Relaxed point defects in SrGa2O4 (P21/c)

Each is one defect in a periodic cell, named by the atoms that it adds and removes. Nearby atoms may have rearranged, and its site needn't be the most stable one. Unless it was free, the lattice is the bulk crystal's, which may come from another functional.

V in place of one Ga atom (Ga31O64Sr16V, charge +1, atomic moments summing to 1 μB), loosely relaxed in r2SCAN:
112
Lattice="8.3873 -8.9895 0.0021 -8.3873 -8.9895 -0.0021 -7.6436 0 -10.6633" pbc="T T T"
O -5.846 -12.884 -10.196
O -13.881 -9.768 -10.249
O -5.52 -9.787 -10.244
O -5.84 -3.903 -10.2
O -6.441 -15.787 -9.865
O -6.409 -6.793 -9.873
O -3.551 -5.965 -9.89
O -11.959 -5.997 -9.849
Ga -10.255 -5.329 -9.481
Ga -1.851 -5.334 -9.498
Ga -5.273 -14.461 -9.419
Ga -5.253 -5.458 -9.367
Sr -7.792 -11.536 -9.328
Ga -9.578 -8.396 -9.273
Ga -1.172 -8.383 -9.265
Sr -7.759 -2.584 -9.257
Ga -6.251 -17.48 -9.169
Ga -6.261 -8.481 -9.187
Sr -3.833 -11.301 -9.073
Sr -12.245 -11.347 -9.049
O -7.952 -9.099 -8.741
O 0.442 -9.097 -8.717
O -10.078 -12.748 -8.529
O -1.787 -12.744 -8.518
O -9.644 -6.728 -8.454
O -10.767 -9.486 -8.385
O -2.388 -9.445 -8.372
O -1.227 -6.709 -8.443
O -4.933 -13.955 -7.62
O -4.9 -5.025 -7.599
O -5.481 -17.241 -7.485
O -5.995 -11.273 -7.526
O -5.481 -8.289 -7.503
O -5.95 -2.243 -7.549
O -7.7 -4.59 -7.261
O -7.658 -13.59 -7.065
Sr -3.367 -15.866 -6.987
Sr -3.381 -6.868 -7.007
Ga -9.429 -12.964 -6.803
Ga -1.013 -12.977 -6.83
V -6.043 -12.882 -6.689
Sr 0.509 -7.17 -6.682
Sr -7.871 -7.071 -6.722
Ga -6.068 -3.906 -6.716
Ga -2.009 -9.967 -6.627
Ga -10.386 -9.944 -6.625
Ga -5.345 -9.811 -6.49
Ga -5.367 -0.84 -6.509
O -0.826 -11.282 -6.158
O -9.209 -11.273 -6.15
O -3.698 -10.569 -6.133
O -3.678 -1.462 -6.059
O -1.796 -14.254 -5.771
O -9.801 -8.391 -5.785
O -1.415 -8.425 -5.776
O -1.797 -5.269 -5.761
O -5.868 -12.78 -4.906
O -6.24 -9.614 -4.893
O 2.149 -9.568 -4.897
O -5.869 -3.721 -4.899
O -3.986 -7.701 -4.754
O -3.972 -16.54 -4.672
O -6.806 -6.699 -4.502
O 1.555 -6.714 -4.48
Ga -2.282 -17.118 -4.17
Ga -2.286 -8.141 -4.173
Ga -5.654 -8.044 -4.05
Ga -1.59 -14.06 -3.956
Ga 2.755 -8.032 -4.038
Sr -8.207 -10.87 -3.902
Sr 0.237 -10.902 -3.947
Ga -1.605 -5.064 -3.944
Ga -6.631 -4.999 -3.828
Ga 1.723 -5.041 -3.779
Sr -4.224 -11.072 -3.707
Sr -4.252 -2.114 -3.731
O 0.048 -13.394 -3.408
O 0.041 -4.386 -3.421
O -2.156 -9.705 -3.188
O -2.166 -0.703 -3.18
O -1.722 -15.717 -3.118
O -2.753 -12.928 -3.08
O -1.768 -6.724 -3.122
O -2.734 -3.914 -3.065
O -5.255 -8.484 -2.294
O 3.14 -8.489 -2.281
O -6.336 -11.245 -2.236
O 2.039 -11.239 -2.221
O -5.872 -5.223 -2.13
O 2.516 -5.225 -2.117
O -8.071 -8.899 -1.953
O 0.315 -8.874 -1.94
Sr 4.606 -6.636 -1.575
Ga -1.385 -9.481 -1.508
Sr -3.799 -6.641 -1.548
Ga -1.392 -0.49 -1.494
Sr 0.105 -15.403 -1.425
Ga -6.443 -9.581 -1.4
Ga 1.938 -9.573 -1.399
Sr 0.081 -6.417 -1.378
Ga -2.383 -12.509 -1.313
Ga -2.384 -3.51 -1.292
Ga -5.753 -12.626 -1.166
Ga 2.625 -12.627 -1.175
O -1.218 -11.174 -0.831
O -1.221 -2.18 -0.8
O -4.059 -12.033 -0.708
O 4.319 -12.049 -0.694
O -1.785 -14.056 -0.472
O -1.821 -5.08 -0.463
O -2.122 -8.192 -0.426
O 6.274 -8.183 -0.415

Ni in place of one Ga atom (Ga31NiO64Sr16, charge -1, atomic moments summing to 1.9 μB), loosely relaxed in r2SCAN:
112
Lattice="8.3873 -8.9895 0.0021 -8.3873 -8.9895 -0.0021 -7.6436 0 -10.6633" pbc="T T T"
O -5.891 -12.929 -10.202
O -13.845 -9.773 -10.245
O -5.536 -9.805 -10.206
O -5.874 -3.928 -10.246
O -12.005 -5.908 -10.014
O -3.606 -5.95 -10.03
O -6.458 -15.801 -9.805
O -6.454 -6.797 -9.845
Ga -10.322 -5.354 -9.482
Ga -1.917 -5.367 -9.538
Ga -5.282 -14.468 -9.352
Ga -5.269 -5.472 -9.396
Sr -7.788 -11.564 -9.267
Ga -9.618 -8.408 -9.262
Ga -1.203 -8.422 -9.292
Sr -7.784 -2.615 -9.252
Ga -6.249 -17.509 -9.165
Ga -6.27 -8.492 -9.166
Sr -12.267 -11.37 -9.061
Sr -3.886 -11.366 -9.055
O 0.426 -9.123 -8.761
O -7.975 -9.062 -8.707
O -10.201 -12.796 -8.539
O -1.796 -12.77 -8.508
O -1.34 -6.756 -8.472
O -10.742 -9.583 -8.405
O -2.377 -9.531 -8.401
O -9.782 -6.755 -8.419
O -4.888 -13.994 -7.603
O -5.967 -11.231 -7.554
O -4.894 -5.013 -7.637
O -5.948 -2.251 -7.555
O -5.485 -17.279 -7.489
O -5.484 -8.261 -7.484
O -7.707 -13.57 -7.316
O -7.698 -4.589 -7.267
Ga -9.413 -12.995 -6.86
Sr -3.403 -6.845 -6.935
Sr -3.484 -15.843 -6.775
Ga -1.018 -12.983 -6.825
Sr 0.531 -7.102 -6.775
Ga -6.087 -12.898 -6.722
Sr -7.913 -7.076 -6.733
Ga -6.059 -3.908 -6.717
Ga -10.404 -9.962 -6.619
Ga -2.009 -9.955 -6.633
Ga -5.384 -9.835 -6.51
Ga -5.418 -0.848 -6.457
O -9.228 -11.303 -6.173
O -0.842 -11.286 -6.157
O -3.69 -10.426 -6.035
O -3.695 -1.391 -6.001
O -9.798 -8.406 -5.795
O -1.426 -8.394 -5.803
O -1.795 -5.256 -5.759
O -1.761 -14.263 -5.748
O -5.915 -12.622 -4.913
O -6.23 -9.556 -4.892
O 2.103 -9.612 -4.871
O -5.829 -3.724 -4.908
O 1.658 -6.576 -4.766
O -3.944 -7.517 -4.607
O -6.783 -6.674 -4.55
O -3.892 -16.435 -4.44
Ga -2.244 -8.122 -4.169
Ga -2.222 -17.131 -4.143
Sr -8.128 -10.916 -3.971
Ga -5.634 -8.009 -4.049
Ni 2.702 -7.985 -3.984
Ga -1.551 -14.072 -3.931
Sr 0.254 -10.878 -3.945
Ga -1.592 -5.042 -3.945
Ga 1.747 -5.002 -3.896
Ga -6.614 -4.986 -3.838
Sr -4.232 -11.1 -3.709
Sr -4.303 -1.952 -3.64
O 0.076 -13.363 -3.422
O 0.05 -4.391 -3.402
O -2.117 -9.684 -3.181
O -2.045 -0.744 -3.205
O -1.572 -15.736 -3.108
O -2.726 -12.938 -3.074
O -1.667 -6.72 -3.125
O -2.768 -3.94 -3.051
O 3.315 -8.734 -2.255
O -5.236 -8.496 -2.299
O 1.96 -11.304 -2.178
O -6.341 -11.249 -2.227
O 2.499 -5.244 -2.185
O -5.871 -5.256 -2.142
O -8.035 -8.87 -1.885
O 0.362 -8.848 -1.88
Sr 4.596 -6.722 -1.724
Sr -3.766 -6.625 -1.636
Ga -1.346 -9.463 -1.489
Ga -1.347 -0.507 -1.495
Sr 0.143 -15.378 -1.367
Ga -6.414 -9.59 -1.393
Ga 1.989 -9.611 -1.379
Sr 0.118 -6.363 -1.386
Ga -2.38 -12.51 -1.301
Ga -2.4 -3.516 -1.285
Ga -5.754 -12.668 -1.204
Ga 2.613 -12.675 -1.157
O -1.236 -11.159 -0.802
O -1.228 -2.194 -0.781
O -4.074 -12.028 -0.746
O 4.297 -12.024 -0.717
O -1.776 -14.055 -0.467
O -2.137 -8.191 -0.419
O 6.26 -8.21 -0.44
O -1.809 -5.069 -0.433

Ni in place of one Ga atom (Ga31NiO64Sr16, charge +1, atomic moments summing to 1.9 μB), relaxed in r2SCAN:
112
Lattice="8.3873 -8.9895 0.0021 -8.3873 -8.9895 -0.0021 -7.6436 0 -10.6633" pbc="T T T"
O -5.417 -9.692 -10.29
O -5.854 -12.893 -10.215
O -13.889 -9.769 -10.239
O -5.867 -3.917 -10.227
O -11.984 -5.938 -9.979
O -3.602 -5.946 -9.971
O -6.45 -15.778 -9.843
O -6.465 -6.782 -9.831
Ga -10.292 -5.362 -9.49
Ga -1.911 -5.34 -9.506
Ga -5.271 -14.454 -9.376
Ga -5.278 -5.464 -9.37
Sr -7.801 -11.604 -9.268
Ga -9.607 -8.431 -9.263
Ga -1.211 -8.408 -9.28
Sr -7.776 -2.584 -9.251
Ga -6.262 -17.473 -9.172
Ga -6.261 -8.486 -9.183
Sr -12.267 -11.364 -9.088
Sr -3.862 -11.343 -9.086
O -7.96 -9.117 -8.767
O 0.425 -9.084 -8.731
O -10.172 -12.76 -8.527
O -1.785 -12.772 -8.526
O -1.327 -6.74 -8.464
O -10.777 -9.544 -8.364
O -2.372 -9.525 -8.393
O -9.735 -6.766 -8.434
O -4.901 -14.009 -7.616
O -5.961 -11.228 -7.574
O -4.885 -4.989 -7.618
O -5.521 -17.228 -7.467
O -5.504 -8.266 -7.492
O -5.945 -2.226 -7.506
O -7.7 -4.593 -7.26
O -7.708 -13.56 -7.237
Sr -3.423 -15.828 -6.911
Sr -3.418 -6.866 -6.948
Ga -9.423 -12.979 -6.831
Ga -1.022 -12.983 -6.836
Sr 0.477 -7.073 -6.785
Ga -6.06 -12.883 -6.735
Sr -7.888 -7.08 -6.741
Ga -6.072 -3.912 -6.711
Ga -2.01 -9.959 -6.628
Ga -10.441 -9.936 -6.588
Ga -5.386 -9.834 -6.512
Ga 2.961 -9.792 -6.479
O -0.836 -11.29 -6.154
O -9.317 -11.295 -6.101
O -3.693 -10.422 -6.035
O -3.739 -1.222 -5.877
O -1.788 -14.258 -5.759
O -1.411 -8.405 -5.793
O -9.879 -8.349 -5.776
O -1.782 -5.294 -5.777
O -5.814 -12.712 -4.92
O -6.262 -9.58 -4.9
O -5.874 -3.694 -4.9
O 2.066 -9.476 -4.836
O 1.794 -6.725 -4.659
O -3.961 -7.542 -4.618
O -6.802 -6.684 -4.541
O -3.971 -16.332 -4.363
Ga -2.267 -8.147 -4.175
Ga -2.232 -17.14 -4.108
Ga -5.652 -8.031 -4.058
Ni 2.809 -8.031 -4.045
Ga -1.558 -5.112 -3.968
Ga -1.57 -14.057 -3.949
Sr -8.151 -10.957 -3.926
Sr 0.169 -10.928 -3.919
Ga 1.858 -5.021 -3.857
Ga -6.625 -4.999 -3.842
Sr -4.236 -11.086 -3.71
Sr -4.235 -2.163 -3.657
O 0.126 -4.511 -3.479
O 0.062 -13.393 -3.397
O -2.124 -9.708 -3.184
O -2.146 -0.73 -3.168
O -1.66 -15.719 -3.109
O -2.735 -12.938 -3.069
O -1.672 -6.759 -3.119
O -2.651 -3.936 -3.076
O 3.236 -8.674 -2.438
O -5.261 -8.51 -2.305
O -6.349 -11.27 -2.219
O 1.996 -11.281 -2.231
O -5.851 -5.236 -2.158
O 2.54 -5.27 -2.148
O -8.066 -8.891 -1.926
O 0.345 -8.838 -1.916
Sr -3.779 -6.663 -1.62
Sr 4.639 -6.641 -1.615
Ga -1.365 -9.469 -1.495
Ga -1.367 -0.518 -1.479
Sr 0.138 -15.386 -1.393
Ga -6.441 -9.597 -1.397
Ga 1.927 -9.626 -1.427
Sr 0.092 -6.359 -1.358
Ga -2.369 -12.506 -1.303
Ga -2.373 -3.528 -1.288
Ga -5.745 -12.666 -1.18
Ga 2.627 -12.66 -1.177
O 4.316 -11.99 -0.79
O -1.189 -11.174 -0.836
O -1.192 -2.211 -0.803
O -4.06 -12.037 -0.73
O -1.8 -14.069 -0.466
O -1.818 -5.089 -0.454
O -2.148 -8.214 -0.415
O 6.227 -8.227 -0.432

Ni in place of one Ga atom (Ga31NiO64Sr16, charge +3, atomic moments summing to 1.9 μB), loosely relaxed in r2SCAN:
112
Lattice="8.3873 -8.9895 0.0021 -8.3873 -8.9895 -0.0021 -7.6436 0 -10.6633" pbc="T T T"
O -6.097 -12.88 -10.273
O -11.882 -5.123 -10.256
O -13.911 -9.873 -10.229
O -5.497 -9.79 -10.179
O -5.709 -3.917 -10.246
O -6.007 -15.872 -10.049
O -6.428 -6.785 -9.862
O -3.534 -6.003 -9.943
Ga -1.852 -5.374 -9.475
Ga -5.398 -14.32 -9.389
Ga -5.208 -5.517 -9.39
Ga -10.025 -5.226 -9.442
Ga -9.645 -8.406 -9.343
Ga -1.159 -8.378 -9.304
Sr -7.753 -2.472 -9.273
Ga -6.148 -17.487 -9.167
Sr -7.914 -11.456 -9.186
Ga -6.252 -8.465 -9.147
Sr -12.273 -11.435 -8.924
Sr -3.858 -11.334 -8.938
O 0.506 -8.991 -8.768
O -7.991 -8.955 -8.719
O -10.155 -12.79 -8.516
O -1.702 -12.677 -8.473
O -10.697 -9.625 -8.485
O -10.003 -6.76 -8.507
O -2.281 -9.545 -8.443
O -1.258 -6.747 -8.421
O -4.85 -13.917 -7.707
O -4.869 -4.944 -7.659
O -6.021 -11.219 -7.555
O -5.462 -17.213 -7.455
O -5.492 -8.239 -7.46
O -6.042 -2.217 -7.51
O -7.686 -13.65 -7.261
O -7.715 -4.63 -7.302
Sr -3.405 -6.821 -6.926
Sr -3.465 -15.747 -6.766
Ga -9.387 -13.005 -6.833
Ga -0.965 -12.921 -6.768
Sr -7.962 -7.092 -6.758
Ga -6.095 -12.883 -6.745
Ga -10.386 -9.962 -6.695
Ga -1.97 -9.943 -6.659
Sr 0.48 -7.13 -6.664
Ga -6.1 -3.918 -6.749
Ga -5.376 -9.828 -6.527
Ga -5.392 -0.82 -6.498
O -9.191 -11.281 -6.217
O -3.673 -10.515 -6.208
O -3.692 -1.501 -6.171
O -0.794 -11.236 -6.088
O -9.884 -8.402 -5.815
O -1.473 -8.374 -5.807
O -1.765 -14.206 -5.727
O -1.816 -5.233 -5.734
O -5.85 -12.738 -4.939
O -6.136 -9.615 -4.864
O -5.926 -3.759 -4.926
O 2.226 -9.549 -4.831
O -6.874 -6.749 -4.551
O -3.978 -16.476 -4.484
O -3.961 -7.468 -4.544
O 1.513 -6.654 -4.396
Ga -2.281 -17.158 -4.155
Ga -2.271 -8.146 -4.167
Sr -8.118 -10.819 -4.043
Ga -5.648 -8.025 -4.046
Ga 2.716 -7.985 -3.955
Ga -1.57 -14.083 -3.904
Sr -4.162 -11.187 -3.859
Sr 0.322 -10.879 -3.923
Ga -6.708 -5.055 -3.887
Ga -1.577 -5.099 -3.933
Sr -4.181 -2.258 -3.915
Ga 1.68 -4.915 -3.828
O 0.037 -13.347 -3.356
O -0.013 -4.271 -3.412
O -2.173 -9.735 -3.224
O -2.196 -0.773 -3.208
O -1.616 -15.778 -3.139
O -1.637 -6.762 -3.12
O -2.824 -13.07 -2.987
O -2.836 -4.098 -2.952
O -6.195 -11.301 -2.276
O -5.323 -8.433 -2.259
O 2.384 -11.197 -2.151
O -5.951 -5.289 -2.19
O 2.942 -8.239 -2.137
O 2.396 -5.085 -2.086
O -8.08 -9.124 -1.964
O 0.306 -9.071 -1.947
Sr -3.786 -6.618 -1.728
Sr 4.653 -6.586 -1.635
Ga -1.446 -9.511 -1.527
Sr 0.251 -6.569 -1.474
Ga -1.451 -0.533 -1.518
Sr 0.116 -15.537 -1.393
Ga -6.394 -9.617 -1.375
Ga -2.374 -12.546 -1.276
Ga 1.977 -9.562 -1.321
Ga -2.242 -3.672 -1.293
Ga 2.393 -12.74 -1.221
Ni -5.676 -12.579 -1.155
O -1.319 -11.17 -0.758
O -4.1 -11.931 -0.693
O -1.601 -2.139 -0.631
O -1.789 -14.09 -0.455
O -2.166 -8.172 -0.489
O 6.349 -8.137 -0.466
O 4.242 -12.855 -0.402
O -1.538 -5.1 -0.393

Ni in place of one Ga atom (Ga31NiO64Sr16, charge -3), loosely relaxed in r2SCAN:
112
Lattice="8.3873 -8.9895 0.0021 -8.3873 -8.9895 -0.0021 -7.6436 0 -10.6633" pbc="T T T"
O -5.523 -9.759 -10.267
O -5.834 -12.899 -10.199
O -13.861 -9.633 -10.223
O -5.647 -3.833 -10.18
O -12.007 -5.978 -9.894
O -6.496 -15.74 -9.844
O -3.542 -6.157 -9.794
O -6.592 -6.792 -9.661
Sr -12.184 -11.295 -9.541
Ga -5.266 -5.489 -9.527
Ga -1.884 -5.401 -9.476
Ga -10.319 -5.324 -9.466
Sr -7.587 -2.65 -9.391
Ga -5.3 -14.45 -9.328
Sr -7.776 -11.607 -9.333
Ga -9.628 -8.426 -9.273
Ga -6.302 -8.523 -9.156
Ga -1.202 -8.437 -9.246
Ga -6.313 -17.425 -9.14
Sr -3.885 -11.294 -9.046
O -8.01 -9.163 -8.751
O 0.419 -9.181 -8.773
O -10.226 -12.769 -8.572
O -1.844 -12.747 -8.492
O -9.71 -6.746 -8.461
O -10.832 -9.5 -8.373
O -1.195 -6.758 -8.436
O -2.43 -9.452 -8.312
O -4.969 -14.039 -7.557
O -5.988 -11.254 -7.591
O -5.003 -5.197 -7.633
O -5.785 -2.242 -7.595
O -5.555 -17.193 -7.455
O -5.514 -8.365 -7.473
O -7.769 -13.568 -7.347
O -7.688 -4.476 -7.312
Sr -3.433 -6.931 -7.053
Sr -3.411 -15.856 -6.915
Ga -9.467 -12.977 -6.872
Ga -0.998 -12.92 -6.835
Sr -7.797 -6.992 -6.848
Ga -5.979 -3.914 -6.794
Ga -6.157 -12.9 -6.704
Ga -2.05 -9.963 -6.557
Ga -10.411 -9.931 -6.622
Sr 0.503 -7.039 -6.59
Ga -5.408 -9.912 -6.454
Ga -5.382 -0.817 -6.514
O -9.305 -11.307 -6.135
O -0.863 -11.267 -6.076
O -3.718 -10.519 -6.008
O -3.688 -1.188 -5.873
O -1.739 -14.257 -5.803
O -9.776 -8.361 -5.821
O -1.429 -8.394 -5.769
O -1.838 -5.274 -5.796
O -5.783 -3.711 -4.965
O -6.071 -12.585 -4.933
O -6.285 -9.57 -4.869
O 2.079 -9.48 -4.933
O -3.993 -7.6 -4.718
O -6.786 -6.644 -4.593
O -3.924 -16.446 -4.549
O 1.68 -6.557 -4.463
Ga -2.237 -17.146 -4.181
Ga -2.32 -8.168 -4.157
Ga -5.667 -8.01 -4.082
Ga -1.539 -14.111 -3.985
Ga 2.75 -7.973 -4.025
Ga -1.644 -5.078 -3.966
Sr -8.078 -11.03 -3.901
Ga -6.585 -4.96 -3.888
Sr 0.175 -10.859 -3.827
Sr -4.264 -2.04 -3.67
Ga 1.854 -4.908 -3.551
O 0.088 -13.39 -3.475
Sr -4.298 -11.242 -3.535
O -0.027 -4.455 -3.414
O -2.162 -9.749 -3.243
O -2.118 -0.725 -3.187
O -1.61 -15.76 -3.133
O -1.817 -6.733 -3.13
O -2.826 -3.966 -3.055
O -2.696 -13.039 -3.048
O 3.169 -8.642 -2.342
O -5.353 -8.337 -2.289
O 2.083 -11.25 -2.244
O -5.869 -5.202 -2.166
O -6.305 -11.168 -2.133
O 0.199 -8.95 -1.924
O -8.091 -8.817 -1.835
Sr -3.801 -6.633 -1.568
Sr 4.523 -6.627 -1.595
Ni 2.304 -3.985 -1.57
O 2.271 -5.839 -1.539
Ga -1.388 -0.489 -1.488
Sr 0.16 -15.352 -1.429
Ga -2.152 -12.461 -1.365
Ga -1.614 -9.752 -1.426
Ga 1.851 -9.575 -1.426
Ga -6.437 -9.536 -1.381
Sr 0.006 -6.546 -1.344
Ga -2.395 -3.526 -1.306
Ga 2.626 -12.626 -1.173
O -0.649 -11.385 -1.119
O -3.213 -11.002 -0.936
O -1.228 -2.199 -0.826
O 4.318 -12.05 -0.671
O -1.852 -14.065 -0.458
O -2.149 -8.256 -0.426
O 6.171 -8.258 -0.391
O -1.853 -5.078 -0.434

Ni in place of one Ga atom (Ga31NiO64Sr16, charge -2, atomic moments summing to 1.2 μB), relaxed in r2SCAN:
112
Lattice="8.3873 -8.9895 0.0021 -8.3873 -8.9895 -0.0021 -7.6436 0 -10.6633" pbc="T T T"
O -5.89 -3.964 -10.27
O -5.929 -12.944 -10.239
O -13.822 -9.793 -10.239
O -5.542 -9.814 -10.203
O -12.02 -5.862 -10.072
O -3.605 -5.993 -10.02
O -6.446 -15.806 -9.77
O -6.466 -6.804 -9.836
Ga -10.341 -5.375 -9.474
Ga -1.916 -5.404 -9.535
Ga -5.28 -14.456 -9.356
Ga -5.266 -5.492 -9.398
Sr -7.816 -11.571 -9.256
Ga -1.202 -8.451 -9.285
Ga -6.237 -17.529 -9.167
Ga -6.289 -8.506 -9.163
Ga -9.667 -8.431 -9.227
Sr -7.79 -2.644 -9.248
Sr -12.273 -11.413 -9.043
Sr -3.903 -11.394 -9.043
O 0.435 -9.149 -8.762
O -7.997 -9.059 -8.703
O -10.208 -12.833 -8.536
O -1.78 -12.782 -8.512
O -1.33 -6.787 -8.46
O -10.716 -9.681 -8.393
O -2.38 -9.56 -8.396
O -9.859 -6.78 -8.391
O -4.83 -13.865 -7.656
O -4.871 -4.994 -7.653
O -6.001 -11.217 -7.555
O -5.949 -2.26 -7.561
O -5.461 -17.298 -7.509
O -5.498 -8.261 -7.481
O -7.705 -13.58 -7.331
O -7.688 -4.599 -7.26
Ga -9.413 -13.026 -6.862
Sr -3.415 -6.855 -6.942
Ga -1.015 -13 -6.819
Ga -6.098 -12.897 -6.712
Sr 0.561 -7.168 -6.733
Sr -7.948 -7.089 -6.738
Ga -6.046 -3.912 -6.713
Sr -3.66 -15.754 -6.58
Ga -10.442 -9.979 -6.583
Ga -2.025 -9.971 -6.625
Ga -5.412 -9.833 -6.502
Ga 2.914 -9.833 -6.435
O -9.277 -11.34 -6.142
O -0.869 -11.304 -6.143
O -3.713 -10.415 -6.023
O -3.744 -1.365 -5.956
O -9.812 -8.421 -5.792
O -1.449 -8.406 -5.796
O -1.787 -5.298 -5.762
O -1.742 -14.277 -5.731
O 2.086 -6.417 -5.116
O 1.902 -9.577 -4.955
O -5.934 -12.536 -4.911
O -6.261 -9.542 -4.886
O -5.784 -3.726 -4.911
O -3.951 -7.508 -4.602
O -6.776 -6.658 -4.574
O -3.745 -16.267 -4.259
Ga -2.26 -8.132 -4.16
Ga -2.13 -17.101 -4.101
Ga -5.648 -8 -4.052
Ni 2.794 -8.003 -4.082
Sr -8.118 -10.992 -3.976
Ga -1.561 -5.065 -3.953
Ga 1.865 -5.054 -3.965
Ga -1.527 -14.088 -3.909
Sr 0.194 -10.85 -3.917
Ga -6.61 -4.972 -3.853
Sr -4.227 -11.094 -3.699
Sr -4.288 -1.926 -3.603
O 0.131 -4.513 -3.46
O 0.093 -13.326 -3.438
O -2.134 -9.681 -3.154
O -1.991 -0.745 -3.203
O -1.404 -15.739 -3.072
O -2.717 -12.952 -3.067
O -1.664 -6.735 -3.115
O -2.69 -3.916 -3.059
O 3.351 -8.804 -2.274
O -5.223 -8.516 -2.312
O -6.339 -11.255 -2.222
O 1.94 -11.298 -2.184
O -5.854 -5.252 -2.161
O 2.534 -5.255 -2.213
O -8.012 -8.848 -1.826
O 0.336 -8.837 -1.803
Sr 4.577 -6.781 -1.747
Sr -3.767 -6.637 -1.644
Ga -1.37 -9.469 -1.451
Ga -1.321 -0.512 -1.485
Ga -6.399 -9.596 -1.384
Ga 1.991 -9.596 -1.385
Sr 0.166 -6.352 -1.401
Sr 0.208 -15.339 -1.321
Ga -2.385 -12.526 -1.292
Ga -2.392 -3.524 -1.273
Ga -5.752 -12.688 -1.217
Ga 2.608 -12.668 -1.173
O -1.246 -11.176 -0.788
O -1.202 -2.21 -0.781
O -4.079 -12.052 -0.732
O 4.297 -12.018 -0.73
O -1.773 -14.07 -0.457
O -2.208 -8.224 -0.387
O 6.255 -8.235 -0.429
O -1.805 -5.085 -0.426

Ni in place of one Ga atom (Ga31NiO64Sr16, atomic moments summing to 2.8 μB), relaxed in r2SCAN:
112
Lattice="8.3873 -8.9895 0.0021 -8.3873 -8.9895 -0.0021 -7.6436 0 -10.6633" pbc="T T T"
O -5.863 -12.898 -10.209
O -13.872 -9.768 -10.242
O -5.494 -9.764 -10.238
O -5.855 -3.91 -10.217
O -11.98 -5.905 -9.993
O -3.59 -5.942 -9.991
O -6.433 -15.788 -9.849
O -6.446 -6.791 -9.847
Ga -1.896 -5.358 -9.513
Ga -10.286 -5.345 -9.496
Ga -5.27 -14.454 -9.372
Ga -5.264 -5.468 -9.382
Sr -7.784 -11.578 -9.267
Ga -9.602 -8.411 -9.273
Ga -1.201 -8.411 -9.277
Sr -7.771 -2.594 -9.259
Ga -6.252 -17.482 -9.168
Ga -6.261 -8.486 -9.169
Sr -12.25 -11.361 -9.078
Sr -3.867 -11.35 -9.068
O -7.964 -9.087 -8.738
O 0.432 -9.098 -8.74
O -10.169 -12.778 -8.53
O -1.778 -12.761 -8.521
O -1.316 -6.747 -8.451
O -10.756 -9.54 -8.384
O -2.374 -9.517 -8.385
O -9.729 -6.749 -8.442
O -4.896 -14.016 -7.608
O -5.962 -11.24 -7.555
O -4.891 -5.022 -7.619
O -5.491 -17.257 -7.477
O -5.491 -8.269 -7.482
O -5.934 -2.246 -7.547
O -7.697 -13.599 -7.266
O -7.694 -4.587 -7.266
Sr -3.415 -15.846 -6.904
Sr -3.404 -6.863 -6.942
Ga -9.402 -13 -6.843
Ga -1.013 -12.982 -6.832
Ga -6.072 -12.902 -6.726
Sr -7.885 -7.076 -6.74
Sr 0.507 -7.098 -6.732
Ga -6.057 -3.911 -6.72
Ga -10.387 -9.966 -6.619
Ga -2.008 -9.962 -6.622
Ga -5.384 -9.841 -6.506
Ga -5.372 -0.845 -6.492
O -9.226 -11.307 -6.155
O -0.837 -11.291 -6.147
O -3.691 -10.435 -6.035
O -3.679 -1.391 -5.984
O -1.771 -14.265 -5.762
O -9.798 -8.406 -5.786
O -1.411 -8.412 -5.78
O -1.773 -5.285 -5.761
O -5.866 -12.703 -4.911
O -6.238 -9.572 -4.889
O 2.149 -9.578 -4.875
O -5.847 -3.712 -4.908
O -3.954 -7.53 -4.616
O -3.943 -16.483 -4.543
O -6.799 -6.679 -4.535
O 1.603 -6.69 -4.536
Ga -2.241 -17.142 -4.155
Ga -2.261 -8.139 -4.162
Ga -5.643 -8.019 -4.052
Ni 2.748 -8.025 -4.043
Ga -1.564 -14.067 -3.947
Sr -8.151 -10.907 -3.944
Sr 0.223 -10.884 -3.933
Ga -1.578 -5.076 -3.948
Ga -6.623 -4.988 -3.842
Ga 1.766 -4.998 -3.839
Sr -4.244 -11.113 -3.709
Sr -4.261 -2.088 -3.674
O 0.062 -13.369 -3.422
O 0.061 -4.404 -3.412
O -2.147 -9.71 -3.185
O -2.128 -0.731 -3.183
O -1.65 -15.734 -3.124
O -2.746 -12.962 -3.065
O -1.677 -6.741 -3.117
O -2.74 -3.957 -3.061
O -5.268 -8.479 -2.292
O 3.152 -8.538 -2.301
O 2.004 -11.251 -2.209
O -6.354 -11.241 -2.222
O -5.871 -5.222 -2.149
O 2.517 -5.226 -2.145
O -8.07 -8.876 -1.911
O 0.307 -8.864 -1.895
Sr 4.611 -6.644 -1.662
Sr -3.777 -6.628 -1.628
Ga -1.394 -9.487 -1.491
Ga -1.379 -0.503 -1.488
Sr 0.138 -15.384 -1.396
Ga -6.442 -9.577 -1.392
Ga 1.931 -9.583 -1.389
Sr 0.127 -6.384 -1.399
Ga -2.379 -12.517 -1.301
Ga -2.383 -3.521 -1.292
Ga -5.759 -12.639 -1.181
Ga 2.623 -12.64 -1.17
O 4.314 -11.994 -0.752
O -1.219 -11.181 -0.812
O -1.214 -2.194 -0.797
O -4.067 -12.013 -0.749
O -1.785 -14.069 -0.466
O -1.795 -5.076 -0.454
O -2.176 -8.218 -0.421
O 6.23 -8.213 -0.426
